Relaxed structures: amorphous Nb40Si32Ti28 oxide

A learned potential made each cell by melting and quenching, and DFT then relaxed it at 0 K.

A cell of the glass, with its volume free (Nb12O68Si10Ti9), relaxed in r2SCAN+rVV10:
99
Lattice="11.1717 0 0 0 11.1717 0 0 0 11.1717" pbc="T T T"
O 4.594 2.252 0.007
O 7.036 7.087 0.132
Nb 1.539 4.682 0.453
O 4.572 7.383 0.566
O 1.385 0.064 0.755
Ti 5.049 3.914 0.801
O 1.498 6.56 0.809
O 1.892 2.804 0.926
O 6.91 3.329 1.071
Nb 4.107 9.981 1.185
O 3.436 4.997 1.352
O 5.856 9.435 1.545
Nb 7.829 1.899 1.575
O 9.568 2.843 1.572
Nb 6.366 7.497 1.737
O 2.673 8.89 1.651
Nb 3.105 6.989 1.753
O 3.753 0.467 1.995
Ti 1.886 1.4 1.958
O 6.113 5.624 2.36
O 6.42 1.118 2.612
O 7.985 7.967 2.734
O 5.087 3.351 2.784
O 0.388 4.755 2.859
O 0.531 1.9 3.113
Ti 10.265 3.308 3.193
O 4.586 7.62 3.159
O 2.966 2.146 3.433
O 8.571 10.582 3.39
Ti 4.815 1.454 3.458
O 2.237 6.617 3.466
Si 5.642 4.639 3.594
O 8.685 1.957 3.665
Si 8.086 9.087 3.885
O 9.313 4.618 4.089
Si 1.189 5.545 4.078
O 4.636 10.982 4.337
O 6.55 9.17 4.43
Si 8.444 0.611 4.512
O 4.449 5.288 4.456
O 6.823 4.305 4.626
O 2.062 4.329 4.709
Nb 1.773 2.498 4.852
Ti 4.265 6.998 4.911
O 1.946 0.457 5.245
O 5.084 2.232 5.194
O 11.03 2.857 5.216
O 9.042 8.913 5.199
Si 5.835 10.393 5.208
Si 8.248 4.642 5.3
O 7.062 0.314 5.361
O 0.531 6.269 5.41
O 9.453 0.481 5.823
O 5.719 7.109 6.008
O 2.849 7.367 6.03
O 8.134 6.037 6.14
O 8.658 3.409 6.307
O 2.729 2.533 6.504
Si 1.533 6.663 6.681
O 5.339 9.923 6.675
Ti 8.926 9.845 6.775
Nb 10.114 2.297 6.856
Si 7.032 6.939 6.945
Nb 2.221 0.52 7.043
Nb 4.839 2.691 6.978
O 4.697 4.503 7.066
O 0.525 1.254 7.339
O 7.565 8.486 7.321
O 1.981 5.29 7.421
O 1.947 9.887 7.511
O 10.429 9.565 7.596
O 4.079 0.802 7.676
O 0.855 7.589 7.867
O 6.497 2.311 7.957
O 10.702 3.586 8.205
Si 0.701 9.159 8.241
O 7.848 10.757 8.18
Ti 6.207 9.779 8.273
O 9.285 1.459 8.386
O 6.727 6.286 8.404
Ti 3.391 4.887 8.465
O 3.907 2.962 8.839
O 4.034 6.441 9.005
Nb 7.545 1.337 9.204
O 5.847 0.264 9.401
O 2.162 0.853 9.444
O 5.679 8.577 9.403
Nb 4.097 1.183 9.709
O 0.64 9.852 9.734
Ti 5.676 6.711 9.836
Nb 10.162 2.978 9.894
O 8.323 3.096 9.923
O 2.269 4.596 10.019
O 10.947 1.295 10.343
Si 0.965 0.166 10.371
O 5.434 4.94 10.63
O 3.877 10.579 10.641
O 10.922 4.301 10.976
O 7.815 0.897 11.128

A cell of the glass, with its volume free (Nb12O66Si10Ti8), relaxed in r2SCAN+rVV10:
96
Lattice="11.0641 0 0 0 11.0641 0 0 0 11.0641" pbc="T T T"
O 7.349 8.91 0.036
O 5.493 6.703 0.101
Nb 2.24 2.035 0.702
O 1.665 0.178 0.904
Si 1.695 5.252 1.039
O 8.133 2.946 1.156
O 1.362 3.65 1.21
O 8.033 6.78 1.171
Ti 3.113 9.678 1.214
Ti 0.064 10.135 1.157
O 4.671 10.83 1.193
O 3.273 5.374 1.341
O 10.017 0.47 1.504
O 3.45 7.99 1.741
Ti 8.285 0.891 1.798
O 5.836 1.748 1.799
O 5.875 4.824 1.881
O 9.943 8.673 1.932
O 0.919 6.297 2.014
Nb 4.664 6.511 1.959
Nb 7.687 8.433 2.097
O 3.301 1.894 2.307
O 5.934 8.02 2.342
O 7.683 10.357 2.319
O 1.253 9.323 2.383
Si 4.499 0.783 2.499
Nb 6.981 3.622 2.671
O 3.275 10.569 3.028
Nb 0.078 7.648 3.057
O 7.975 1.823 3.432
O 8.163 4.761 3.486
O 10.085 6.362 3.834
O 4.651 6.186 3.858
O 5.162 0.721 4.019
O 7.957 8.052 4.016
O 6.058 3.195 4.334
O 1.542 7.976 4.441
Nb 2.009 9.896 4.379
O 0.808 0.242 4.587
O 10.342 8.838 4.586
Nb 6.887 1.628 5.112
Nb 8.732 5.756 5.105
O 7.854 10.934 5.087
Si 4.254 0.68 5.438
O 3.201 1.906 5.458
Ti 5.121 5.663 5.529
Nb 8.383 9.212 5.51
O 3.505 10.334 5.524
O 6.956 5.541 5.7
O 9.865 4.515 5.922
O 1.372 3.733 6.052
O 3.986 4.37 6.089
O 0.746 6.28 6.247
O 9.209 7.272 6.246
Ti 0.072 0.148 6.346
Nb 0.114 8.076 6.29
O 1.277 9.588 6.341
O 5.529 0.964 6.374
Si 2.89 3.226 6.368
O 6.812 8.872 6.509
O 7.644 2.522 6.552
Si 0.276 4.77 6.626
O 9.813 1.338 6.693
O 4.929 7.011 6.711
O 9.831 9.79 6.701
Si 5.732 8.167 7.507
O 1.118 0.921 7.55
Si 8.56 1.682 7.64
O 2.944 2.79 7.925
O 4.595 9.172 8.06
O 7.758 0.428 8.248
O 0.018 4.714 8.212
O 0.106 8.091 8.225
Si 2.212 1.498 8.583
O 3.295 0.31 8.683
O 6.653 7.722 8.77
O 8.942 2.658 8.881
Si 4.176 10.169 9.248
O 9.15 9.604 9.343
Si 10.319 8.524 9.542
O 7.57 5.199 9.824
Ti 10.757 5.514 9.81
Ti 7.563 10.407 9.752
O 5.587 10.845 9.783
O 1.506 1.936 9.965
O 9.665 7.081 9.997
O 6.415 2.72 10.148
Nb 8.155 3.533 10.347
Nb 7.159 7.002 10.51
O 3.393 9.457 10.474
O 1.3 5.719 10.598
O 0.225 9.208 10.67
O 9.923 4.321 10.782
O 3.907 2.062 10.865
O 7.666 0.595 11.044
Ti 5.588 1.364 10.984

A cell of the glass, with its volume free (Nb12O68Si10Ti9), relaxed in r2SCAN+rVV10:
99
Lattice="11.0174 0 0 0 11.0174 0 0 0 11.0174" pbc="T T T"
Si 2.086 2.52 0.011
O 2.924 3.929 0.028
O 7.969 5.892 0.099
O 6.394 8.021 0.213
O 3.095 1.256 0.261
O 3.942 9.162 0.388
O 8.491 9.792 0.472
O 9.01 1.602 0.567
O 4.755 5.592 0.618
O 6.341 1.378 0.922
Ti 9.946 2.995 1.008
O 0.936 2.696 1.2
Nb 6.624 4.989 1.166
Ti 2.929 5.76 1.327
O 0.943 6.278 1.437
Ti 8.154 0.352 1.695
O 8.453 4.164 1.895
Nb 7.292 8.291 1.863
O 9.039 7.621 2.05
O 0.31 9.005 2.145
O 5.846 3.676 2.272
O 6.346 6.525 2.336
O 6.866 10.014 2.287
O 9.775 0.078 2.496
O 1.515 0.153 2.516
O 2.591 4.415 2.547
O 3.598 6.96 2.5
Nb 10.888 7.241 2.549
O 4.225 0.777 2.679
Nb 5.791 1.89 2.847
Si 0.143 10.419 2.937
O 10.345 3.189 3.026
O 7.489 1.314 3.232
Ti 1.351 3.304 3.167
Si 2.802 0.573 3.427
Si 9.178 4.314 3.352
O 10.038 5.687 3.575
Ti 4.904 6.99 3.793
O 2.292 2.024 3.978
O 6.566 8.16 3.959
O 0.682 7.383 4.296
O 5.203 2.652 4.536
O 8.096 4.276 4.511
O 4.825 5.342 4.47
O 0.028 10.21 4.541
O 3.018 10.445 4.504
O 0.971 4.307 4.71
O 4.133 8.096 5.025
O 8.876 8.786 4.959
Si 4.872 3.988 5.384
Nb 0.324 5.868 5.396
Si 7.407 8.194 5.373
Si 9.867 9.909 5.625
Si 3.507 9.452 5.666
O 7.432 6.645 5.87
O 9.133 0.25 6.076
O 3.45 3.838 6.134
O 9.817 5.58 6.292
Nb 7.835 4.843 6.376
O 6.037 4.277 6.484
O 2.194 9.077 6.531
O 8.465 3.008 6.646
O 6.799 9.05 6.574
O 4.47 10.27 6.664
O 1.622 5.783 6.878
O 6.581 0.831 7.036
O 10.518 9.241 6.957
Si 2.338 4.293 7.174
O 1.156 3.213 7.31
O 1.185 0.586 7.463
Nb 8.394 1.385 7.467
Ti 5.976 10.281 7.654
Nb 1.106 9.739 7.916
Si 0.667 1.937 8.202
O 10.104 1.747 8.34
O 8.182 5.118 8.305
O 2.949 4.791 8.592
O 8.015 10.357 8.604
O 1.349 8.012 8.749
O 4.984 8.831 8.945
Ti 1.724 6.344 9.058
O 7.602 2 9.186
O 4.674 2.808 9.203
O 5.18 6.081 9.193
O 2.573 10.338 9.198
O 0.134 5.709 9.422
O 5.415 0.257 9.532
O 9.2 7.616 9.498
O 10.824 10.133 9.518
O 1.305 2.209 9.666
Nb 9.209 5.674 9.708
Nb 9.143 9.48 9.746
Ti 4.437 4.446 9.884
Ti 6.144 2.004 10.11
Nb 4.798 7.597 10.238
Nb 3.819 10.697 10.417
O 2.876 6.71 10.524
O 9.786 4.05 10.631
O 6.235 3.89 10.667

A cell of the glass, with its volume free (Nb14O71Si10Ti8), relaxed in r2SCAN+rVV10:
103
Lattice="11.1538 0 0 0 11.1538 0 0 0 11.1538" pbc="T T T"
Ti 1.071 6.109 0.038
O 5.754 0.282 0.101
O 8.431 7.542 0.096
Nb 4.55 9.574 0.373
O 4.648 2.692 0.478
Ti 9.924 10.966 0.469
O 3.091 10.716 0.626
O 0.472 0.906 0.679
Nb 0.069 2.849 0.658
O 9.583 3.81 0.749
O 1.193 4.43 0.936
Nb 8.896 5.994 0.911
Si 5.722 1.606 1.064
O 6.152 9.123 1.302
O 6.883 2.744 1.362
O 10.641 9.422 1.391
O 1.145 7.238 1.454
Nb 5.638 4.369 1.574
O 7.239 5.415 1.649
O 2.366 2.241 1.672
Ti 1.98 0.546 1.827
O 9.034 0.34 1.948
O 3.628 4.83 1.883
O 3.83 8.689 2.033
O 9.798 6.728 2.427
O 5.223 1.101 2.507
Nb 11.095 8.166 2.641
O 0.182 2.91 2.765
Nb 2.326 3.942 2.792
Si 6.425 8.904 2.891
O 0.62 0.336 3.072
O 7.909 9.337 3.209
O 5.996 7.453 3.414
O 1.558 8.893 3.419
O 5.5 4.84 3.456
O 3.035 0.059 3.571
Nb 3.298 9.373 3.664
O 5.452 9.995 3.745
Nb 8.861 10.976 3.783
Si 5.654 0.49 3.938
Si 0.144 1.669 3.858
O 3.319 3.044 4.003
O 7.23 0.702 4.14
O 1.389 5.11 4.096
O 10.206 9.493 4.115
Si 6.076 6.086 4.297
O 9.838 1.345 4.449
O 7.618 5.698 4.558
O 0.076 7.472 4.798
O 1.216 1.944 5.031
O 4.854 1.089 5.187
O 3.736 8.545 5.298
Nb 3.038 1.648 5.567
O 10.094 5.219 5.587
Nb 0.764 5.9 5.667
O 5.225 6.386 5.667
Si 8.631 5.859 5.793
O 8.646 10.291 5.793
O 8.788 7.472 5.997
Nb 10.161 8.778 5.973
O 2.58 6.398 6.188
Si 3.95 7.238 6.234
O 0.181 10.165 6.611
O 2.688 0.227 6.714
O 3.057 2.979 6.892
O 7.857 5.2 7.058
O 0.836 4.733 7.337
O 0.196 7.51 7.257
Si 8.406 10.757 7.35
O 9.293 0.896 7.691
O 0.824 1.805 7.736
O 4.206 7.802 7.731
O 6.905 11.109 7.843
Ti 1.271 10.8 7.862
O 9.052 9.37 7.955
Nb 1.71 3.436 8.224
O 5.813 4.483 8.497
O 1.888 9.185 8.469
O 8.891 6.905 8.742
Si 0.921 7.887 8.697
Nb 7.391 5.857 8.752
O 4.536 1.627 8.939
Ti 10.446 1.617 8.869
O 9.272 3.221 8.918
O 6.3 7.391 9.095
Si 4.911 8.225 9.1
O 0.129 0.027 9.329
Ti 5.921 0.587 9.273
O 3.105 4.018 9.417
O 1.637 6.659 9.488
O 5.167 9.832 9.466
Nb 4.887 3.503 9.702
Ti 9.178 8.515 9.688
O 10.938 8.419 9.774
O 6.783 2.211 9.856
O 0.618 3.025 9.93
O 7.92 4.952 10.339
Ti 8.404 3.073 10.396
O 4.097 7.996 10.517
O 8.765 10.15 10.532
O 9.629 1.603 10.751
O 10.524 5.955 10.921
O 5.322 4.986 10.989

A cell of the glass, with its volume free (Nb12O68Si10Ti9), relaxed in r2SCAN+rVV10:
99
Lattice="11.3326 0 0 0 11.3326 0 0 0 11.3326" pbc="T T T"
O 2.762 2.211 0.148
Si 4.341 1.85 0.177
O 1.583 6.254 0.204
O 4.154 6.489 0.191
Si 6.636 9.537 0.26
Nb 8.289 5.348 0.378
Si 5.72 6.692 0.439
O 5.292 3.151 0.458
O 10.247 5.064 0.453
Si 1.441 1.406 0.701
O 0.166 2.417 0.696
O 5.991 8.197 0.934
Si 2.85 6.506 1.17
O 4.682 0.875 1.444
O 6.369 5.554 1.42
O 8.706 6.908 1.356
O 6.959 10.651 1.372
O 8.12 3.862 1.604
Ti 6.3 3.545 1.912
O 2.761 7.907 2.011
O 1.84 0.829 2.145
O 3.051 5.296 2.221
Nb 5.897 0.187 2.796
O 6.938 1.928 2.811
O 9.645 1.077 3.008
O 5.16 9.644 2.972
Ti 8.871 7.111 3.153
O 5.429 4.206 3.364
O 2.994 2.94 3.457
Si 2.549 4.486 3.524
O 0.951 4.597 3.567
Nb 3.376 8.745 3.628
Ti 2.653 1.181 3.739
O 4.97 7.273 3.708
O 7.996 8.558 3.673
O 7.75 5.835 3.836
O 10.456 6.485 3.758
O 2.53 10.354 3.889
Nb 8.659 2.414 4.014
O 4.486 0.628 4.085
O 9.83 3.88 4.051
O 11.172 9.877 4.227
Si 10.953 5.051 4.344
Nb 5.949 5.788 4.258
O 6.907 10.813 4.341
O 0.825 1.438 4.416
Ti 6.358 9.086 4.371
Nb 10.707 0.335 4.457
O 3.207 5.17 4.875
O 2.297 8.013 4.933
O 7.262 3.084 5.154
O 9.305 1.392 5.425
O 4.708 9.475 5.421
Ti 1.133 9.425 5.617
O 6.511 7.522 5.708
O 2.872 1.239 5.851
O 5.704 4.983 5.936
O 11.252 5.23 5.911
Nb 4.156 11.078 6.246
O 0.083 11.221 6.344
O 5.584 1.21 6.435
Nb 6.015 2.961 6.59
Nb 3.627 5.188 6.743
O 0.257 8.381 6.726
O 2.474 10.239 6.652
Ti 1.299 1.147 6.903
O 0.646 2.839 7.074
O 4.208 3.49 7.213
Si 6.154 7.146 7.244
O 4.604 6.676 7.483
Ti 0.227 4.52 7.553
O 2.079 5.13 7.628
O 9.624 4.28 7.729
O 7.324 6.157 7.884
O 4.742 10.795 8.028
O 7.002 3.281 8.091
O 6.484 8.378 8.288
O 9.322 8.5 8.269
Ti 11.15 8.311 8.502
O 1.786 0.798 8.603
Ti 8.223 4.604 8.63
O 0.201 6.468 8.625
O 0.734 9.738 9.094
Nb 7.989 7.781 9.296
O 10.297 1.625 9.527
O 0.161 4.199 9.62
Si 4.576 10.93 9.63
Si 1.638 10.92 9.686
O 9.037 6.119 9.812
O 3.122 10.354 10.027
O 4.738 1.154 10.1
O 8.493 3.751 10.352
O 6.768 6.371 10.545
O 10.828 7.895 10.546
O 5.648 10.077 10.454
Nb 10.386 2.979 10.566
Nb 11.297 6.165 10.555
O 7.925 8.977 10.739
O 1.054 0.163 11.074

A cell of the glass, with its volume free (Nb12O68Si10Ti9), relaxed in r2SCAN+rVV10:
99
Lattice="11.3024 0 0 0 11.3024 0 0 0 11.3024" pbc="T T T"
Ti 4.769 8.55 0.044
O 0.956 2.377 0.135
O 8.268 10.619 0.07
O 6.536 8.407 0.321
O 5.954 3.639 0.633
O 9.334 1.543 0.71
O 1.727 6.31 1.014
O 4.579 6.695 0.979
Si 5.214 2.259 1.107
O 9.667 8.349 1.143
O 6.466 1.253 1.243
O 10.323 3.991 1.44
O 3.173 8.731 1.398
Ti 7.981 0.337 1.609
Nb 3.194 6.93 2.075
O 4.321 2.495 2.433
O 7.021 10.366 2.529
O 1.533 3.552 2.621
O 0.84 9.209 2.561
O 9.649 10.706 2.595
Nb 10.281 8.923 2.788
O 2.118 0.517 2.903
O 4.349 10.498 2.942
Ti 11.083 3.458 3.017
O 8.312 1.491 3.236
Ti 2.675 2.244 3.156
Nb 2.511 9.974 3.208
O 10.931 1.714 3.274
O 3.421 5.503 3.541
O 10.729 7.078 3.575
O 8.485 8.371 3.618
Si 5.813 10.502 3.583
O 3.41 8.111 3.804
O 5.925 0.656 4.324
Nb 9.923 0.502 4.395
O 10.398 4.381 4.433
Si 7.3 1.467 4.528
O 5.934 9.229 4.589
O 10.678 10.075 4.839
O 2.746 2.877 4.865
O 7.058 3.005 4.961
O 2.041 10.019 5.014
Nb 10.673 6.115 5.117
O 5.939 6.818 5.067
Nb 7.567 7.876 5.094
Nb 3.09 4.732 5.192
Ti 4.547 7.943 5.332
O 8.288 0.541 5.448
O 1.304 5.405 5.376
O 8.88 6.554 5.616
O 10.71 1.392 5.847
O 4.837 4.26 5.788
O 0.461 7.638 5.915
Si 6.172 3.491 6.223
O 3.347 6.684 6.166
O 7.979 9.093 6.402
Nb 0.695 9.658 6.51
O 4.737 8.815 6.944
O 5.905 2.062 6.988
O 7.013 4.522 7.143
Nb 1.679 6.729 7.184
O 11.118 5.681 7.349
O 2.53 4.771 7.501
O 1.96 8.64 7.487
O 10.352 9.184 7.47
O 0.643 11.256 7.474
Ti 10.509 1.202 7.685
O 9.959 3.09 7.74
O 6.414 7.085 7.848
O 9.072 0.2 8.142
Nb 8.637 9.663 8.117
Si 7.07 5.689 8.255
Si 5.582 8.458 8.279
Si 5.359 1.979 8.505
O 8.662 5.891 8.535
O 4.446 3.312 8.619
Nb 10.106 4.698 8.561
O 6.707 9.581 8.613
Si 2.944 3.841 8.755
O 4.549 0.643 8.901
O 1.955 2.562 8.874
O 1.508 6.76 9.156
O 6.608 2.223 9.524
O 11.052 1.462 9.553
O 4.654 8.091 9.576
O 8.931 8.565 9.639
O 6.457 5.138 9.651
Si 1.312 1.619 10.034
O 11.279 4.656 10.088
O 2.26 0.326 10.237
O 8.914 3.707 10.244
O 2.835 4.638 10.18
Si 3.894 0.358 10.381
Ti 7.029 3.666 10.488
Ti 1.477 5.706 10.589
O 4.502 10.348 11.047
O 4.204 1.694 11.266
Nb 10.336 2.808 11.296
Ti 8.276 8.881 11.299
